Relaxed structures from a DFT study of the coincidence interface of Cu(111) with Al-terminated wurtzite AlN(0001)

They can include metastable forms and reference structures, such as a clean host or a free molecule. Learned potentials proposed many of the starting structures, and made any amorphous part.

A periodic cell (Al36Cu90N36), relaxed in r2SCAN with the first 31 atoms held:
162
Lattice="8.849 2.1896 0 -6.3207 6.5687 0 0 0 24.834" pbc="T T T"
Cu 6.312 2.036 0.906
Cu -1.42 2.161 0.926
Cu 3.809 2.223 0.921
Cu 1.153 2.267 0.906
Cu 2.566 4.341 0.921
Cu 5.022 4.358 0.921
Cu 1.368 6.429 0.926
Cu 3.932 6.619 0.906
Cu -3.722 6.71 0.926
Cu 2.535 8.749 0.902
Cu -0.067 4.345 1
Cu -2.507 4.447 1
Cu -1.199 6.509 1
Al -0.411 1.692 23.246
Al -4.632 6.071 23.246
Al 1.27 7.537 23.246
Al 2.535 2.421 23.271
Al 5.486 3.155 23.271
Al -2.517 3.884 23.271
Al 0.425 4.617 23.271
Al 3.375 5.345 23.271
Al -1.681 6.799 23.271
N 2.535 8.749 23.779
N -2.095 2.183 23.856
N 0.851 2.911 23.851
N 3.799 3.64 23.937
N 1.687 5.834 23.856
N 4.641 6.558 23.851
N -3.366 7.284 23.856
N -0.416 8.021 23.851
N -1.258 5.1 23.958
Cu -0.015 1.449 2.945
Cu -5.041 5.85 2.945
Cu 1.283 8.002 2.945
Cu 5.045 1.442 2.986
Cu 2.504 1.487 2.97
Cu -1.268 3.618 3.023
Cu 3.799 3.64 2.992
Cu 6.311 3.596 2.97
Cu 1.272 3.66 2.986
Cu 0.031 5.832 3.023
Cu 2.581 5.839 2.97
Cu 5.079 5.819 2.986
Cu -2.536 5.85 3.023
Cu 1.267 0.72 5.046
Cu 7.594 2.908 5.046
Cu 2.536 7.293 5.046
Cu -2.525 2.902 5.065
Cu 0.01 2.906 5.061
Cu 2.532 2.913 5.059
Cu 5.062 2.907 5.059
Cu -3.792 5.099 5.061
Cu -1.258 5.1 5.074
Cu 1.279 5.102 5.065
Cu 3.802 5.101 5.059
Cu -2.528 7.297 5.065
Cu 0.008 7.295 5.061
Cu -1.259 2.182 7.125
Cu 1.271 2.18 7.122
Cu 3.797 2.181 7.123
Cu 6.328 2.181 7.122
Cu -2.522 4.372 7.129
Cu 0.005 4.369 7.129
Cu 2.536 4.372 7.123
Cu 5.064 4.368 7.123
Cu -3.784 6.56 7.125
Cu -1.256 6.56 7.129
Cu 1.27 6.558 7.125
Cu 3.798 6.56 7.122
Cu 2.535 8.749 7.12
Cu 5.057 1.449 9.186
Cu 0.003 1.453 9.189
Cu 2.53 1.452 9.189
Cu -1.26 3.645 9.203
Cu 1.272 3.646 9.186
Cu 3.799 3.64 9.176
Cu 6.328 3.635 9.189
Cu -5.047 5.832 9.189
Cu -2.517 5.829 9.203
Cu 0.003 5.826 9.203
Cu 2.538 5.834 9.189
Cu 5.067 5.826 9.186
Cu 1.27 8.016 9.189
Cu 0.021 2.919 11.247
Cu 2.543 2.917 11.238
Cu 5.054 2.915 11.238
Cu -3.786 5.083 11.247
Cu 3.8 5.09 11.238
Cu -0.008 7.299 11.247
Cu 1.252 0.708 11.258
Cu -2.517 2.9 11.256
Cu 7.612 2.901 11.258
Cu -1.258 5.1 11.299
Cu 1.277 5.11 11.256
Cu -2.534 7.291 11.256
Cu 2.533 7.312 11.258
Cu -1.224 2.172 13.288
Cu 1.282 2.156 13.278
Cu 6.343 2.203 13.278
Cu -3.81 6.535 13.288
Cu 1.261 6.593 13.288
Cu 3.771 6.562 13.278
Cu 3.791 2.174 13.368
Cu -2.533 4.367 13.398
Cu 0.015 4.362 13.398
Cu 2.532 4.381 13.368
Cu 5.073 4.367 13.368
Cu -1.255 6.571 13.398
Al 2.969 0.75 15.651
Al 0.844 2.919 15.652
Al 3.799 3.64 15.66
Al -4.197 4.37 15.652
Al 6.717 4.367 15.651
Al -1.258 5.1 15.668
Al 1.711 5.804 15.651
Al -0.42 8.011 15.652
Al 2.535 8.749 15.766
N -0.428 1.697 16.304
N 2.527 2.434 16.329
N 5.48 3.142 16.329
N -2.521 3.883 16.323
N 0.428 4.615 16.323
N 3.39 5.345 16.329
N -4.62 6.083 16.304
N -1.68 6.802 16.323
N 1.275 7.521 16.304
Al -0.421 1.702 18.23
Al 2.535 2.427 18.226
Al 5.482 3.152 18.226
Al -2.523 3.885 18.225
Al 0.428 4.612 18.225
Al 3.38 5.342 18.226
Al -4.619 6.075 18.23
Al -1.678 6.804 18.225
Al 1.267 7.524 18.23
N 0.848 2.911 18.842
N 3.799 3.64 18.846
N -4.207 4.371 18.842
N 6.744 4.372 18.842
N -1.258 5.1 18.841
N 1.693 5.825 18.842
N -3.361 7.293 18.842
N -0.415 8.019 18.842
N 2.535 8.749 18.821
Al 0.851 2.912 20.748
Al 3.799 3.64 20.742
Al 6.746 4.374 20.747
Al -1.258 5.1 20.74
Al 1.69 5.827 20.747
Al 4.642 6.558 20.748
Al -3.361 7.29 20.747
Al -0.417 8.02 20.748
Al 2.535 8.749 20.739
N -0.416 1.697 21.337
N -4.625 6.073 21.337
N 1.268 7.531 21.337
N 2.54 2.426 21.364
N 5.48 3.158 21.364
N -2.519 3.889 21.366
N 0.422 4.614 21.366
N 3.377 5.338 21.364
N -1.676 6.798 21.366

A periodic cell (Al36Cu90N36), relaxed in r2SCAN with the first 31 atoms held:
162
Lattice="8.849 2.1896 0 -6.3207 6.5687 0 0 0 24.834" pbc="T T T"
Cu 6.308 2.039 0.906
Cu -1.423 2.164 0.926
Cu 3.806 2.225 0.921
Cu 1.15 2.269 0.906
Cu 2.563 4.343 0.921
Cu 5.019 4.361 0.921
Cu 1.365 6.432 0.926
Cu 3.929 6.621 0.906
Cu -3.725 6.712 0.926
Cu 2.532 8.752 0.902
Cu -0.07 4.348 1
Cu -2.51 4.449 1
Cu -1.202 6.512 1
Al -0.415 1.695 23.246
Al -4.635 6.074 23.246
Al 1.267 7.54 23.246
Al 2.532 2.424 23.271
Al 5.483 3.158 23.271
Al -2.521 3.887 23.271
Al 0.422 4.62 23.271
Al 3.372 5.347 23.271
Al -1.684 6.802 23.271
N 2.532 8.752 23.779
N -2.098 2.185 23.856
N 0.848 2.913 23.851
N 3.796 3.643 23.937
N 1.684 5.836 23.856
N 4.638 6.561 23.851
N -3.369 7.286 23.856
N -0.419 8.024 23.851
N -1.261 5.103 23.958
Cu -0.024 1.456 2.942
Cu -5.049 5.855 2.946
Cu 1.274 8.007 2.946
Cu 5.038 1.447 2.987
Cu 2.495 1.492 2.969
Cu -1.277 3.625 3.021
Cu 3.792 3.647 2.991
Cu 6.304 3.603 2.97
Cu 1.265 3.667 2.987
Cu 0.024 5.838 3.024
Cu 2.572 5.845 2.972
Cu 5.069 5.826 2.986
Cu -2.544 5.857 3.023
Cu 1.252 0.731 5.043
Cu 7.58 2.915 5.043
Cu 2.522 7.302 5.049
Cu -2.538 2.913 5.061
Cu -0.003 2.918 5.055
Cu 2.523 2.923 5.058
Cu 5.051 2.917 5.056
Cu -3.807 5.11 5.062
Cu -1.272 5.11 5.074
Cu 1.268 5.112 5.07
Cu 3.789 5.112 5.06
Cu -2.541 7.307 5.066
Cu -0.005 7.3 5.065
Cu -1.276 2.197 7.11
Cu 1.256 2.199 7.114
Cu 3.787 2.197 7.126
Cu 6.313 2.19 7.117
Cu 8.837 2.191 7.118
Cu -2.544 4.385 7.127
Cu -0.013 4.383 7.127
Cu 2.521 4.386 7.124
Cu 5.047 4.384 7.118
Cu -3.804 6.576 7.119
Cu -1.277 6.569 7.135
Cu 1.254 6.567 7.135
Cu 3.778 6.573 7.128
Cu -0.015 1.468 9.165
Cu 2.516 1.472 9.177
Cu 5.044 1.461 9.193
Cu -1.286 3.66 9.19
Cu 1.254 3.671 9.186
Cu 3.779 3.663 9.18
Cu 6.305 3.651 9.168
Cu -5.082 5.837 9.194
Cu -2.553 5.843 9.207
Cu -0.014 5.844 9.212
Cu 5.033 5.846 9.191
Cu 2.515 5.862 9.215
Cu 1.263 8.018 9.2
Cu 1.243 0.726 11.191
Cu -2.559 2.932 11.242
Cu -0.012 2.932 11.226
Cu 2.521 2.94 11.233
Cu 5.03 2.927 11.235
Cu 7.562 2.924 11.187
Cu -3.842 5.1 11.247
Cu 3.764 5.118 11.242
Cu -0.014 7.309 11.246
Cu -1.28 5.118 11.29
Cu 1.262 5.14 11.259
Cu -2.561 7.305 11.258
Cu 2.497 8.713 13.151
Cu -1.272 2.181 13.266
Cu 1.246 2.155 13.263
Cu 6.311 2.207 13.272
Cu -3.841 6.54 13.29
Cu 1.228 6.591 13.293
Cu 3.713 6.568 13.28
Cu 3.77 2.183 13.366
Cu -2.565 4.371 13.386
Cu -0.016 4.371 13.379
Cu 2.49 4.375 13.354
Cu 5.028 4.39 13.354
Cu -1.295 6.582 13.398
Al 2.978 0.741 15.665
Al 0.85 2.917 15.66
Al 3.807 3.64 15.651
Al -4.186 4.377 15.668
Al 6.731 4.37 15.661
Al -1.252 5.101 15.668
Al 1.713 5.812 15.668
Al -0.412 8.008 15.671
Al 2.543 8.739 15.673
N -0.417 1.691 16.298
N 2.537 2.433 16.323
N 5.488 3.145 16.325
N -2.511 3.884 16.327
N 0.433 4.614 16.322
N 3.397 5.347 16.319
N -4.614 6.082 16.31
N -1.671 6.8 16.331
N 1.279 7.521 16.311
Al -0.414 1.695 18.217
Al 2.539 2.427 18.225
Al 5.487 3.153 18.226
Al -2.518 3.886 18.229
Al 0.431 4.612 18.226
Al 3.385 5.344 18.225
Al -4.621 6.077 18.223
Al -1.673 6.804 18.232
Al 1.274 7.529 18.224
N -2.099 2.182 18.84
N 0.852 2.91 18.839
N 3.803 3.642 18.842
N -4.203 4.372 18.841
N -1.253 5.1 18.844
N 1.697 5.826 18.84
N -6.311 6.561 18.827
N -3.358 7.294 18.843
N -0.411 8.021 18.844
Al -2.1 2.185 20.744
Al 0.851 2.913 20.744
Al 3.8 3.642 20.74
Al -1.257 5.101 20.742
Al 1.691 5.829 20.745
Al -6.314 6.562 20.737
Al 4.642 6.56 20.746
Al -3.361 7.291 20.746
Al -0.416 8.023 20.747
N -0.415 1.699 21.34
N -4.625 6.074 21.34
N 1.269 7.532 21.339
N 2.541 2.428 21.365
N 5.48 3.16 21.365
N -2.518 3.89 21.366
N 0.423 4.615 21.366
N 3.377 5.339 21.365
N -1.676 6.8 21.367

A periodic cell (Al36Cu90N36), relaxed in r2SCAN with the first 31 atoms held:
162
Lattice="8.849 2.1896 0 -6.3207 6.5687 0 0 0 24.834" pbc="T T T"
Cu 6.308 2.039 0.906
Cu -1.423 2.164 0.926
Cu 3.806 2.225 0.921
Cu 1.15 2.269 0.906
Cu 2.563 4.343 0.921
Cu 5.019 4.361 0.921
Cu 1.365 6.432 0.926
Cu 3.929 6.621 0.906
Cu -3.725 6.712 0.926
Cu 2.532 8.752 0.902
Cu -0.07 4.348 1
Cu -2.51 4.449 1
Cu -1.202 6.512 1
Al -0.415 1.695 23.246
Al -4.635 6.074 23.246
Al 1.267 7.54 23.246
Al 2.532 2.424 23.271
Al 5.483 3.158 23.271
Al -2.521 3.887 23.271
Al 0.422 4.62 23.271
Al 3.372 5.347 23.271
Al -1.684 6.802 23.271
N 2.532 8.752 23.779
N -2.098 2.185 23.856
N 0.848 2.913 23.851
N 3.796 3.643 23.937
N 1.684 5.836 23.856
N 4.638 6.561 23.851
N -3.369 7.286 23.856
N -0.419 8.024 23.851
N -1.261 5.103 23.958
Cu -0.009 1.451 2.944
Cu -5.031 5.851 2.942
Cu 1.288 8.002 2.944
Cu 5.053 1.444 2.988
Cu 2.512 1.486 2.97
Cu -1.262 3.621 3.024
Cu 3.805 3.641 2.99
Cu 6.318 3.599 2.97
Cu 1.278 3.661 2.986
Cu 0.037 5.833 3.023
Cu 2.587 5.84 2.967
Cu 5.086 5.821 2.987
Cu -2.526 5.852 3.025
Cu 1.285 0.718 5.042
Cu 7.608 2.91 5.04
Cu 2.552 7.292 5.036
Cu -2.508 2.905 5.066
Cu 0.025 2.907 5.06
Cu 2.55 2.909 5.056
Cu 5.077 2.911 5.058
Cu -3.772 5.1 5.061
Cu -1.238 5.102 5.082
Cu 1.296 5.1 5.062
Cu 3.816 5.101 5.053
Cu -2.509 7.296 5.071
Cu 0.022 7.296 5.062
Cu -1.237 2.185 7.124
Cu 1.297 2.174 7.112
Cu 3.828 2.181 7.125
Cu 6.348 2.184 7.115
Cu -2.495 4.375 7.134
Cu 0.035 4.365 7.136
Cu 2.561 4.362 7.116
Cu 5.083 4.376 7.121
Cu -6.294 6.556 7.105
Cu -3.754 6.56 7.125
Cu -1.23 6.561 7.145
Cu 1.293 6.553 7.114
Cu 3.822 6.558 7.109
Cu 0.04 1.45 9.171
Cu 2.587 1.448 9.185
Cu 5.081 1.444 9.211
Cu -1.226 3.648 9.215
Cu 1.314 3.628 9.19
Cu 3.837 3.629 9.181
Cu 6.35 3.641 9.181
Cu -5.007 5.832 9.164
Cu 0.032 5.823 9.213
Cu 2.569 5.818 9.164
Cu 5.1 5.835 9.185
Cu -2.481 5.85 9.233
Cu 1.288 8.009 9.167
Cu 1.352 0.716 11.189
Cu 0.069 2.907 11.249
Cu 2.608 2.882 11.238
Cu 5.091 2.897 11.243
Cu 7.624 2.911 11.2
Cu -3.735 5.089 11.231
Cu 1.312 5.096 11.25
Cu 3.837 5.072 11.225
Cu 0.008 7.29 11.244
Cu 2.581 7.278 11.186
Cu -2.477 2.908 11.264
Cu -1.227 5.116 11.307
Cu -6.24 6.563 13.193
Cu -3.699 6.562 13.233
Cu -1.176 2.176 13.316
Cu 1.349 2.159 13.28
Cu 6.399 2.196 13.281
Cu 2.579 4.366 13.347
Cu 1.318 6.581 13.277
Cu 3.837 6.561 13.257
Cu 3.866 2.158 13.355
Cu -2.482 4.365 13.391
Cu 0.063 4.373 13.402
Cu 5.112 4.37 13.36
Cu -1.207 6.576 13.403
Al 2.954 0.744 15.646
Al 8.829 2.188 15.685
Al 0.817 2.919 15.665
Al 3.779 3.652 15.655
Al 6.708 4.378 15.669
Al -1.273 5.101 15.678
Al 1.683 5.816 15.67
Al 4.632 6.567 15.668
Al -0.433 8.016 15.672
N -0.447 1.703 16.321
N 2.512 2.435 16.312
N 5.46 3.152 16.322
N -2.54 3.892 16.33
N 0.409 4.617 16.33
N 3.367 5.352 16.327
N -4.638 6.09 16.299
N -1.694 6.805 16.324
N 1.254 7.527 16.319
Al -0.433 1.702 18.229
Al 2.521 2.429 18.219
Al 5.468 3.158 18.227
Al -2.538 3.891 18.232
Al 0.414 4.616 18.232
Al 3.364 5.348 18.228
Al -4.638 6.082 18.217
Al -1.691 6.808 18.228
Al 1.257 7.533 18.228
N 2.946 0.728 18.839
N 0.838 2.914 18.843
N 3.784 3.645 18.841
N 6.73 4.377 18.844
N -1.271 5.105 18.845
N 1.679 5.831 18.845
N 4.627 6.567 18.841
N -0.429 8.025 18.843
N 2.523 8.754 18.829
Al 0.843 2.915 20.747
Al 3.789 3.644 20.74
Al 6.738 4.377 20.747
Al -1.267 5.104 20.743
Al 1.681 5.831 20.747
Al 4.632 6.563 20.746
Al -3.37 7.293 20.744
Al -0.426 8.025 20.747
Al 2.527 8.753 20.738
N -0.424 1.701 21.34
N -4.633 6.076 21.34
N 1.259 7.535 21.34
N 2.533 2.43 21.365
N 5.47 3.162 21.366
N -2.528 3.893 21.367
N 0.414 4.617 21.367
N 3.369 5.341 21.365
N -1.685 6.802 21.367

A periodic cell (Al36Cu92N36), relaxed in r2SCAN with the first 31 atoms held:
164
Lattice="8.849 2.1896 0 -6.3207 6.5687 0 0 0 24.834" pbc="T T T"
Cu 6.308 2.039 0.906
Cu -1.423 2.164 0.926
Cu 3.806 2.225 0.921
Cu 1.15 2.269 0.906
Cu 2.563 4.343 0.921
Cu 5.019 4.361 0.921
Cu 1.365 6.432 0.926
Cu 3.929 6.621 0.906
Cu -3.725 6.712 0.926
Cu 2.532 8.752 0.902
Cu -0.07 4.348 1
Cu -2.51 4.449 1
Cu -1.202 6.512 1
Al -0.415 1.695 23.246
Al -4.635 6.074 23.246
Al 1.267 7.54 23.246
Al 2.532 2.424 23.271
Al 5.483 3.158 23.271
Al -2.521 3.887 23.271
Al 0.422 4.62 23.271
Al 3.372 5.347 23.271
Al -1.684 6.802 23.271
N 2.532 8.752 23.779
N -2.098 2.185 23.856
N 0.848 2.913 23.851
N 3.796 3.643 23.937
N 1.684 5.836 23.856
N 4.638 6.561 23.851
N -3.369 7.286 23.856
N -0.419 8.024 23.851
N -1.261 5.103 23.958
Cu 0.003 1.463 2.925
Cu -5.022 5.86 2.929
Cu 1.298 8.009 2.926
Cu 2.519 1.499 2.95
Cu 5.061 1.452 2.967
Cu -1.255 3.626 3.008
Cu 6.327 3.604 2.951
Cu 1.287 3.671 2.972
Cu 3.814 3.651 2.973
Cu 0.048 5.841 3.007
Cu 2.594 5.849 2.954
Cu 5.093 5.826 2.971
Cu -2.518 5.857 3.005
Cu 1.304 0.741 5.004
Cu -2.494 2.915 5.033
Cu 0.044 2.93 5.032
Cu 2.567 2.932 5.024
Cu 5.096 2.926 5.016
Cu 7.635 2.932 4.994
Cu -3.758 5.109 5.025
Cu -1.223 5.112 5.045
Cu 1.31 5.12 5.044
Cu 3.828 5.116 5.025
Cu -2.492 7.31 5.02
Cu 0.043 7.313 5.022
Cu 2.569 7.311 5.01
Cu 6.401 2.226 7.036
Cu 0.063 0.023 7.053
Cu -1.207 2.217 7.075
Cu 1.322 2.213 7.069
Cu 3.857 2.201 7.051
Cu -2.472 4.383 7.084
Cu 0.054 4.395 7.113
Cu 2.578 4.386 7.087
Cu 5.099 4.392 7.069
Cu -3.732 6.58 7.053
Cu -1.198 6.58 7.07
Cu 1.316 6.584 7.082
Cu 3.842 6.578 7.068
Cu 5.197 1.514 9.045
Cu 0.069 1.504 9.109
Cu 2.601 1.482 9.08
Cu 3.855 3.639 9.117
Cu 6.381 3.702 9.107
Cu -2.445 5.844 9.102
Cu 2.589 5.844 9.124
Cu 5.116 5.849 9.124
Cu -4.982 5.857 9.093
Cu 1.351 8.062 9.106
Cu -1.196 3.68 9.191
Cu 1.335 3.668 9.175
Cu 0.069 5.863 9.185
Cu -2.304 7.392 10.966
Cu 1.342 0.754 11.108
Cu 7.627 3.005 11.107
Cu -3.714 5.123 11.138
Cu 3.854 5.064 11.135
Cu 2.611 7.309 11.127
Cu 2.621 2.892 11.219
Cu -2.473 2.978 11.236
Cu 0.088 2.954 11.247
Cu 5.153 2.973 11.178
Cu 1.348 5.117 11.243
Cu 0.13 7.355 11.209
Cu -1.19 5.16 11.292
Cu -3.344 6.804 12.863
Cu 8.748 2.27 13.054
Cu 3.832 6.397 13.105
Cu 1.351 2.112 13.302
Cu -1.202 2.28 13.299
Cu 6.39 2.257 13.282
Cu 2.566 4.325 13.348
Cu 1.391 6.588 13.282
Cu 3.957 2.299 13.362
Cu 0.091 4.385 13.421
Cu 5.166 4.419 13.366
Cu -2.5 4.483 13.391
Cu -1.037 6.619 13.396
Cu -4.698 6.051 14.361
Al 0.807 2.905 15.672
Al 3.772 3.625 15.657
Al 6.7 4.362 15.671
Al -1.281 5.09 15.677
Al 1.663 5.796 15.676
Al -0.449 8.001 15.665
Al 2.983 0.775 15.752
Al 8.74 2.194 15.805
Al 4.635 6.466 15.781
N 5.455 3.137 16.344
N 0.395 4.6 16.346
N -0.466 1.711 16.364
N 2.497 2.439 16.359
N -2.527 3.866 16.371
N 3.336 5.307 16.363
N -4.656 6.065 16.372
N -1.692 6.788 16.358
N 1.218 7.496 16.36
Al 5.462 3.146 18.243
Al 0.405 4.604 18.242
Al -0.445 1.701 18.264
Al 2.51 2.426 18.254
Al -2.535 3.874 18.264
Al 3.348 5.324 18.258
Al -4.649 6.066 18.275
Al -1.692 6.796 18.255
Al 1.237 7.514 18.261
N 2.507 8.743 18.845
N 0.828 2.908 18.867
N 3.781 3.63 18.867
N 6.718 4.363 18.872
N -1.275 5.094 18.865
N 1.668 5.815 18.866
N 4.619 6.547 18.856
N -3.382 7.287 18.856
N -0.441 8.017 18.869
Al 0.838 2.911 20.763
Al 3.787 3.636 20.756
Al 6.731 4.369 20.765
Al -1.269 5.098 20.757
Al 1.675 5.823 20.762
Al 4.628 6.552 20.761
Al -3.373 7.288 20.759
Al -0.432 8.02 20.763
Al 2.518 8.747 20.754
N -0.428 1.696 21.346
N -4.638 6.069 21.34
N 1.255 7.528 21.346
N 2.528 2.423 21.371
N 5.466 3.155 21.376
N -2.532 3.887 21.373
N 0.409 4.612 21.377
N 3.364 5.334 21.371
N -1.69 6.796 21.373

A periodic cell (Al36Cu92N36), relaxed in r2SCAN with the first 31 atoms held:
164
Lattice="8.849 2.1896 0 -6.3207 6.5687 0 0 0 24.834" pbc="T T T"
Cu 6.308 2.039 0.906
Cu -1.423 2.164 0.926
Cu 3.806 2.225 0.921
Cu 1.15 2.269 0.906
Cu 2.563 4.343 0.921
Cu 5.019 4.361 0.921
Cu 1.365 6.432 0.926
Cu 3.929 6.621 0.906
Cu -3.725 6.712 0.926
Cu 2.532 8.752 0.902
Cu -0.07 4.348 1
Cu -2.51 4.449 1
Cu -1.202 6.512 1
Al -0.415 1.695 23.246
Al -4.635 6.074 23.246
Al 1.267 7.54 23.246
Al 2.532 2.424 23.271
Al 5.483 3.158 23.271
Al -2.521 3.887 23.271
Al 0.422 4.62 23.271
Al 3.372 5.347 23.271
Al -1.684 6.802 23.271
N 2.532 8.752 23.779
N -2.098 2.185 23.856
N 0.848 2.913 23.851
N 3.796 3.643 23.937
N 1.684 5.836 23.856
N 4.638 6.561 23.851
N -3.369 7.286 23.856
N -0.419 8.024 23.851
N -1.261 5.103 23.958
Cu -0.047 1.435 2.926
Cu -5.071 5.836 2.93
Cu 1.252 7.985 2.925
Cu 5.008 1.431 2.966
Cu 2.47 1.473 2.955
Cu -1.299 3.604 3.004
Cu 1.242 3.646 2.969
Cu 3.768 3.628 2.973
Cu 6.28 3.581 2.95
Cu -2.568 5.839 3.006
Cu 0 5.816 3.004
Cu 2.552 5.825 2.952
Cu 5.05 5.808 2.97
Cu 1.211 0.69 5.015
Cu -2.58 2.873 5.03
Cu -0.044 2.87 5.019
Cu 2.475 2.886 5.023
Cu 5 2.883 5.021
Cu 7.535 2.876 5.005
Cu -3.846 5.072 5.032
Cu -1.316 5.071 5.038
Cu 1.222 5.072 5.023
Cu 3.745 5.076 5.021
Cu -2.591 7.269 5.035
Cu -0.06 7.269 5.011
Cu 2.478 7.265 5.004
Cu 1.17 6.521 7.037
Cu -1.338 2.134 7.066
Cu 1.197 2.131 7.074
Cu 3.711 2.14 7.073
Cu 6.235 2.142 7.054
Cu -2.601 4.33 7.088
Cu -0.071 4.309 7.058
Cu 2.45 4.328 7.065
Cu 4.974 4.334 7.066
Cu -3.865 6.515 7.095
Cu -1.35 6.516 7.077
Cu 3.711 6.525 7.066
Cu 2.456 8.703 7.064
Cu -0.083 1.397 9.111
Cu 2.439 1.393 9.15
Cu 4.939 1.399 9.116
Cu -1.352 3.578 9.129
Cu 1.178 3.572 9.129
Cu 3.688 3.585 9.106
Cu 6.21 3.588 9.097
Cu -0.115 5.727 9.082
Cu 2.38 5.798 9.07
Cu 4.95 5.788 9.11
Cu 1.151 7.967 9.081
Cu -5.156 5.769 9.152
Cu -2.628 5.768 9.185
Cu 3.559 5.089 11.034
Cu -0.144 7.115 11.039
Cu -2.634 2.867 11.12
Cu 7.479 2.867 11.096
Cu 1.17 0.657 11.181
Cu -0.106 2.833 11.197
Cu 2.432 2.849 11.207
Cu 4.938 2.87 11.173
Cu 1.118 4.988 11.177
Cu -2.638 7.221 11.238
Cu 2.35 7.243 11.173
Cu -3.936 5.007 11.256
Cu -1.394 5.003 11.254
Cu 6.356 1.798 12.947
Cu 4.726 4.679 12.963
Cu -1.45 2.118 13.222
Cu 8.715 2.183 13.194
Cu 1.144 6.35 13.25
Cu 1.129 2.105 13.275
Cu 3.675 2.108 13.319
Cu -3.934 6.523 13.325
Cu 3.549 6.65 13.345
Cu -0.155 4.244 13.371
Cu 2.366 4.264 13.367
Cu -2.67 4.356 13.407
Cu -1.402 6.452 13.375
Cu 5.55 3.236 14.358
Al 0.067 0.018 15.69
Al 3.005 0.757 15.674
Al 0.887 2.946 15.667
Al -4.168 4.409 15.677
Al -1.225 5.122 15.667
Al 1.741 5.838 15.658
Al -0.352 7.961 15.746
Al -2.001 2.263 15.834
Al 3.754 3.68 15.774
N 0.461 4.64 16.341
N -4.577 6.105 16.345
N 1.336 7.543 16.342
N -0.342 1.716 16.373
N 2.547 2.434 16.373
N 5.522 3.172 16.375
N -2.492 3.94 16.375
N 3.415 5.389 16.362
N -1.649 6.811 16.359
Al 0.452 4.63 18.241
Al -4.598 6.093 18.245
Al 1.306 7.544 18.249
Al -0.372 1.711 18.271
Al 2.552 2.435 18.264
Al 5.509 3.169 18.273
Al -2.502 3.918 18.269
Al 3.4 5.372 18.258
Al -1.656 6.815 18.255
N 2.984 0.738 18.869
N -2.075 2.203 18.852
N 0.876 2.936 18.875
N 3.821 3.66 18.855
N -4.187 4.39 18.871
N -1.228 5.119 18.869
N 1.713 5.842 18.864
N -6.285 6.572 18.858
N -0.388 8.034 18.854
Al -2.088 2.196 20.759
Al 0.864 2.926 20.768
Al 3.809 3.652 20.754
Al -4.197 4.38 20.766
Al -1.243 5.112 20.758
Al 1.7 5.837 20.76
Al -6.301 6.568 20.758
Al -3.349 7.299 20.764
Al -0.404 8.029 20.759
N -0.405 1.708 21.345
N 1.278 7.54 21.346
N 2.553 2.437 21.372
N 5.491 3.168 21.365
N -2.507 3.899 21.372
N 0.433 4.625 21.378
N 3.386 5.347 21.371
N -4.614 6.082 21.351
N -1.665 6.809 21.374
